Relaxed point defects in SiPSe (C2)

Each is one defect in a periodic cell, named by the atoms that it adds and removes. Nearby atoms may have rearranged, and its site needn't be the most stable one. Unless it was free, the lattice is the bulk crystal's, which may come from another functional.

One Se vacancy (P16Se15Si16, charge -2), relaxed in r2SCAN+rVV10:
47
Lattice="0 9.601 0 -3.5822 0 8.9337 9.7013 0 8.9696" pbc="T T T"
Si 0.029 3.319 0.058
Se 1.259 6.873 1.362
Se 1.116 1.941 1.555
Si -0.617 6.051 2.363
Si -0.822 1.092 2.464
Se 0.046 5.087 4.324
Si 4.801 1.387 4.472
Si 4.828 6.22 4.469
Si -1.316 9.112 4.452
Se 2.908 2.681 4.617
Se 2.927 7.515 4.626
P -1.339 7.604 6.309
P 5.297 0.359 6.435
P -1.306 2.761 6.416
P 5.305 5.163 6.423
Si 3.643 3.579 6.585
Si 3.635 8.382 6.614
Se 1.77 4.462 7.545
Se 1.742 9.259 7.542
P -1.849 9.178 7.79
P 4.731 2.002 7.852
P -1.885 4.37 7.878
P 4.743 6.798 7.855
Si 3.026 0.965 8.932
Si 3.046 5.758 8.94
P 1.346 2.002 10.04
P 1.369 6.804 10.036
P 7.972 9.178 10.001
P 8.058 4.458 10.054
Se 4.315 4.447 10.339
Se 4.322 9.267 10.322
Si 2.431 3.579 11.287
Si 2.444 8.39 11.277
P 0.791 0.355 11.432
P 7.394 2.836 11.416
P 0.804 5.174 11.444
P 7.621 7.72 11.668
Se 3.111 2.692 13.274
Se 3.135 7.53 13.27
Si 7.846 3.778 13.423
Se 6.144 0.411 13.514
Se 5.985 5.068 13.658
Si 6.783 1.171 15.531
Si 6.792 6.018 15.589
Se 4.887 2.056 16.514
Se 4.867 6.898 16.459
Si 6.125 8.214 17.855

One Se vacancy (P16Se15Si16, charge -1, atomic moments summing to 0.4 μB), relaxed in r2SCAN+rVV10:
47
Lattice="0 9.601 0 -3.5822 0 8.9337 9.7013 0 8.9696" pbc="T T T"
Si 0.056 3.087 0.253
Se 1.23 6.869 1.36
Si -0.595 1.353 2.11
Si -0.643 5.982 2.312
Se 0.12 0.47 4.139
Se 0.057 5.103 4.295
Si -1.705 8.686 4.444
Si 4.842 1.408 4.477
Si 4.842 6.22 4.483
Se 2.969 2.729 4.616
Se 2.96 7.529 4.622
P 5.324 0.381 6.442
P 5.331 5.189 6.444
P -1.284 7.62 6.427
P -1.333 2.782 6.46
Si 3.672 3.609 6.6
Si 3.662 8.406 6.606
Se 1.785 4.476 7.547
Se 1.772 9.289 7.53
P 4.75 2.022 7.863
P 4.756 6.827 7.868
P -1.895 9.233 7.855
P -1.962 4.325 7.953
Si 3.029 1 8.929
Si 3.05 5.791 8.94
Si 9.666 8.205 8.94
P 1.339 2.024 10.039
P 8.041 4.377 10.047
P 1.36 6.816 10.04
P 7.99 9.224 10.042
Se 4.318 4.473 10.333
Se 4.298 9.288 10.327
Si 2.443 3.596 11.285
Si 2.43 8.407 11.283
P 0.782 0.389 11.442
P 7.367 2.797 11.479
P 0.807 5.189 11.451
P 7.479 7.614 11.487
Se 3.145 2.718 13.264
Se 3.137 7.542 13.266
Si 7.873 3.784 13.451
Se 6.059 0.315 13.574
Se 6.034 5.136 13.628
Si 6.729 1.198 15.565
Si 6.789 5.962 15.619
Se 4.852 2.016 16.537
Se 4.876 6.895 16.455

One Se vacancy (P32Se31Si32), relaxed in r2SCAN+rVV10:
95
Lattice="13.2836 0 0.036 3.5822 9.601 -8.9337 -3.5822 9.601 8.9337" pbc="T T T"
P 15.098 9.168 -7.894
Se 11.478 9.283 -7.52
Si 9.601 8.401 -6.577
P 14.569 7.562 -6.438
P 7.952 9.978 -6.411
Si 2.775 10.594 -6.412
Si 1.895 8.845 -4.704
Se 3.669 5.143 -4.63
Se 10.303 7.529 -4.595
Se 10.285 12.335 -4.593
Si 8.426 6.212 -4.448
Si 8.417 11.005 -4.444
Si 15.049 13.407 -4.437
Se 13.23 5.085 -4.264
Se 6.548 7.535 -4.283
Se 13.199 9.979 -4.303
Se 6.53 12.307 -4.286
P 2.369 7.725 -2.643
P 2.32 2.768 -2.502
P 8.909 5.189 -2.483
P 8.909 9.985 -2.478
P 2.259 12.367 -2.529
P 8.909 14.777 -2.486
Si 14.018 6.037 -2.352
Si 7.271 3.601 -2.315
Si 7.265 8.406 -2.305
Si 13.896 10.805 -2.299
Si 7.264 13.195 -2.32
Si 13.938 15.592 -2.308
Se 12.095 2.069 -1.353
Se 5.39 4.48 -1.378
Se 12.114 6.888 -1.428
Se 5.379 9.293 -1.39
Se 12.021 11.693 -1.367
Se 5.388 14.076 -1.373
Se 12.046 16.453 -1.385
P 8.349 2.017 -1.065
P 1.766 4.387 -1.061
P 8.35 6.82 -1.062
P 1.743 9.238 -1.129
P 8.346 11.621 -1.064
P 1.74 14 -1.093
P 8.348 16.412 -1.07
Si 6.638 1.001 0.017
Si 6.645 5.797 0.021
Si 0.048 8.189 -0.033
Si 6.638 10.602 0.016
Si 0.016 12.993 -0.008
Si 6.647 15.394 0.022
Si 13.276 17.798 0.009
Si 0.062 3.303 0.091
P 4.926 2.012 1.102
P 11.619 4.347 1.143
P 4.935 6.818 1.1
P 11.609 9.196 1.087
P 4.937 11.621 1.108
P 11.583 14.001 1.107
P 4.941 16.416 1.103
Se 7.895 4.471 1.416
Se 1.273 6.847 1.375
Se 7.892 9.274 1.406
Se 1.268 11.669 1.383
Se 7.901 14.08 1.424
Se 1.245 16.504 1.401
Se 1.152 1.882 1.595
Si -0.609 5.974 2.329
Si -0.611 10.782 2.317
Si -0.636 15.596 2.319
Si 6.008 3.599 2.352
Si 6.014 8.4 2.355
Si 6.02 13.203 2.364
P 4.366 5.185 2.517
P 11.03 7.568 2.506
P 4.369 9.985 2.522
P 11.028 12.366 2.529
P 4.368 14.785 2.522
P 10.964 2.75 2.565
Se 0.073 5.112 4.325
Se 6.722 7.526 4.335
Se 0.1 9.906 4.294
Se 6.728 12.324 4.343
Si -1.77 8.582 4.446
Si 4.848 6.204 4.485
Si 4.853 11.004 4.49
Si -1.76 13.383 4.462
Se 2.975 7.527 4.637
Se 9.645 9.913 4.636
Se 2.98 12.328 4.639
Se 9.611 5.141 4.653
P -1.284 7.571 6.421
P 5.329 9.98 6.456
Si 3.686 8.397 6.618
Si 10.369 10.791 6.612
Se 1.806 9.279 7.553
P -1.865 9.202 7.838

One Se vacancy (P16Se15Si16), relaxed in HSE06:
47
Lattice="0 9.601 0 -3.5822 0 8.9337 9.7013 0 8.9696" pbc="T T T"
Si 0.061 3.295 0.086
Se 1.245 6.873 1.391
Se 1.127 1.837 1.551
Si -0.629 5.987 2.327
Si -0.82 0.973 2.517
Se 0.031 5.159 4.333
Si 4.816 1.411 4.488
Si 4.836 6.228 4.485
Se 2.946 2.715 4.641
Se 2.971 7.546 4.64
P -1.242 7.752 6.265
P 5.318 0.386 6.445
P -1.307 2.776 6.419
P 5.316 5.184 6.435
Si 3.673 3.596 6.607
Si 3.673 8.404 6.624
Se 1.807 4.465 7.571
Se 1.793 9.278 7.555
P -1.875 9.239 7.8
P 4.749 2.016 7.865
P -1.816 4.384 7.876
P 4.753 6.811 7.864
Si 3.04 0.996 8.942
Si -3.562 8.185 8.899
Si 3.059 5.783 8.953
P 7.957 9.144 9.969
P 1.355 2.014 10.053
P 8.061 4.334 10.102
P 1.376 6.815 10.052
Se 4.3 4.455 10.342
Se 4.293 9.274 10.33
Si 2.426 3.599 11.293
Si 2.434 8.405 11.295
P 7.433 7.564 11.416
P 0.803 0.387 11.452
P 7.417 2.749 11.515
P 0.808 5.199 11.456
Si 8.003 8.865 13.18
Se 3.091 2.744 13.285
Se 3.116 7.553 13.283
Si 7.885 3.806 13.446
Se 6.059 0.442 13.536
Se 6.046 5.126 13.612
Si 6.862 6.044 15.517
Si 6.737 1.224 15.559
Se 4.891 2.103 16.525
Se 4.96 6.822 16.479

One Se vacancy (P16Se15Si16, charge -1, atomic moments summing to 0.4 μB), relaxed in HSE06:
47
Lattice="0 9.601 0 -3.5822 0 8.9337 9.7013 0 8.9696" pbc="T T T"
Si 0.054 3.29 0.066
Se 1.239 6.881 1.368
Se 1.137 1.885 1.53
Si -0.63 6.015 2.329
Si -0.774 1.027 2.509
Se 0.033 5.139 4.318
Si -1.548 8.918 4.314
Si 4.814 1.415 4.486
Si 4.837 6.235 4.485
Se 2.94 2.714 4.633
Se 2.964 7.546 4.632
P -1.312 7.661 6.284
P 5.304 0.382 6.443
P -1.32 2.767 6.406
P 5.304 5.184 6.436
Si 3.659 3.595 6.603
Si 3.658 8.401 6.621
Se 1.794 4.464 7.572
Se 1.776 9.272 7.554
P -1.877 9.202 7.787
P 4.736 2.014 7.861
P -1.861 4.362 7.868
P 4.743 6.812 7.863
Si 3.035 0.982 8.94
Si 3.054 5.775 8.953
P 7.972 9.18 9.992
P 1.36 2.014 10.054
P 8.074 4.379 10.074
P 1.378 6.815 10.054
Se 4.305 4.451 10.337
Se 4.298 9.267 10.324
Si 2.432 3.598 11.296
Si 2.442 8.402 11.298
P 0.808 0.385 11.451
P 7.439 2.781 11.467
P 0.813 5.198 11.458
P 7.491 7.62 11.506
Se 3.093 2.741 13.289
Se 3.123 7.554 13.289
Si 7.875 3.799 13.426
Se 6.098 0.409 13.522
Se 6.031 5.106 13.625
Si 6.747 1.193 15.539
Si 6.82 6.016 15.559
Se 4.892 2.062 16.524
Se 4.909 6.842 16.476
Si 6.115 8.199 17.856

One Se vacancy (P16Se15Si16, charge -2), relaxed in HSE06:
47
Lattice="0 9.601 0 -3.5822 0 8.9337 9.7013 0 8.9696" pbc="T T T"
Si 0.026 3.297 0.064
Se 1.251 6.861 1.342
Se 1.111 1.938 1.558
Si -0.619 6.065 2.357
Si -0.816 1.09 2.463
Se 0.03 5.095 4.312
Si 4.805 1.4 4.47
Si -1.293 9.143 4.47
Se 2.928 2.697 4.612
Se 2.955 7.525 4.618
P -1.36 7.597 6.305
P 5.282 0.365 6.428
P -1.329 2.763 6.41
P 5.282 5.168 6.417
Si 3.635 3.576 6.589
Si 3.632 8.384 6.611
Se 1.773 4.448 7.565
Se 1.751 9.251 7.55
P 4.719 1.996 7.846
P 4.721 6.791 7.847
P -1.863 9.17 7.777
P -1.904 4.353 7.877
Si 3.026 0.954 8.932
Si 3.043 5.746 8.948
P 1.357 1.996 10.047
P 1.372 6.801 10.044
P 7.98 9.181 10.001
P 8.075 4.458 10.06
Se 4.31 4.428 10.328
Se 4.312 9.247 10.307
Si 2.435 3.578 11.29
Si 2.443 8.393 11.276
P 0.797 0.363 11.436
P 7.414 2.839 11.414
P 0.812 5.176 11.443
P 7.644 7.751 11.683
Se 3.096 2.717 13.283
Se 3.114 7.552 13.275
Si 7.851 3.781 13.417
Si 1.251 6.224 13.398
Se 6.167 0.421 13.498
Se 6.008 5.073 13.662
Si 6.778 1.163 15.522
Si 6.794 6.009 15.6
Se 4.897 2.035 16.525
Se 4.88 6.877 16.481
Si 6.122 8.212 17.855
